Relaxed structures: In0.0625Ga0.9375Sb/Al0.0625Ga0.9375Sb on InAs(001)

Each layer is strained to the substrate's lattice, and an alloy is one quasirandom cell.

A superlattice of the two layers (Al2Ga44In2Sb48), relaxed in r2SCAN:
96
Lattice="8.6069 0 0 0 8.6069 0 0 0 36.9646" pbc="T T T"
In 0 0 0.786
Ga 4.303 0 0.802
Ga 0 4.303 0.791
Ga 4.303 4.303 0.807
Sb 2.149 4.303 2.339
Sb 6.458 4.303 2.339
Sb 2.234 0 2.417
Sb 6.373 0 2.417
Ga 2.167 2.17 3.906
Ga 6.44 2.17 3.906
Ga 2.167 6.436 3.906
Ga 6.44 6.436 3.906
Sb 0 2.151 5.423
Sb 4.303 2.165 5.448
Sb 4.303 6.442 5.448
Sb 0 6.455 5.423
Ga 0 0 6.964
Ga 4.303 0 6.97
Ga 0 4.303 6.96
Ga 4.303 4.303 6.968
Sb 2.151 0 8.505
Sb 6.456 0 8.505
Sb 2.163 4.303 8.484
Sb 6.443 4.303 8.484
Ga 2.17 2.166 10.025
Ga 6.437 2.166 10.025
Ga 2.17 6.441 10.025
Ga 6.437 6.441 10.025
Sb 0 2.232 11.513
Sb 0 6.375 11.513
Sb 4.303 2.148 11.59
Sb 4.303 6.459 11.59
In 0 0 13.146
Ga 4.303 0 13.14
Ga 0 4.303 13.124
Ga 4.303 4.303 13.119
Sb 2.157 4.303 14.662
Sb 6.45 4.303 14.662
Sb 2.243 0 14.765
Sb 6.364 0 14.765
Ga 2.176 2.181 16.241
Ga 6.431 2.181 16.241
Ga 2.176 6.426 16.241
Ga 6.431 6.426 16.241
Sb 0 2.163 17.748
Sb 0 6.444 17.748
Sb 4.303 2.18 17.802
Sb 4.303 6.427 17.802
Al 0 0 19.294
Ga 4.303 0 19.304
Ga 0 4.303 19.297
Ga 4.303 4.303 19.357
Sb 2.157 0 20.846
Sb 6.45 0 20.846
Sb 2.138 4.303 20.857
Sb 6.469 4.303 20.857
Ga 2.151 2.15 22.386
Ga 6.456 2.15 22.386
Ga 2.151 6.457 22.386
Ga 6.456 6.457 22.386
Sb 0 2.149 23.92
Sb 4.303 2.153 23.918
Sb 0 6.458 23.92
Sb 4.303 6.454 23.918
Ga 0 0 25.453
Ga 4.303 0 25.453
Ga 0 4.303 25.452
Ga 4.303 4.303 25.452
Sb 2.149 0 26.982
Sb 6.458 0 26.982
Sb 2.153 4.303 26.984
Sb 6.454 4.303 26.984
Ga 2.149 2.151 28.514
Ga 6.457 2.151 28.514
Ga 2.149 6.456 28.514
Ga 6.457 6.456 28.514
Sb 4.303 2.138 30.039
Sb 4.303 6.469 30.039
Sb 0 2.156 30.052
Sb 0 6.45 30.052
Ga 4.303 4.303 31.536
Al 0 0 31.603
Ga 4.303 0 31.597
Ga 0 4.303 31.591
Sb 2.163 0 33.146
Sb 6.444 0 33.146
Sb 2.18 4.303 33.09
Sb 6.427 4.303 33.09
Ga 2.18 2.176 34.651
Ga 6.427 2.176 34.651
Ga 2.18 6.431 34.651
Ga 6.427 6.431 34.651
Sb 0 2.241 36.129
Sb 0 6.366 36.129
Sb 4.303 2.157 36.229
Sb 4.303 6.45 36.229
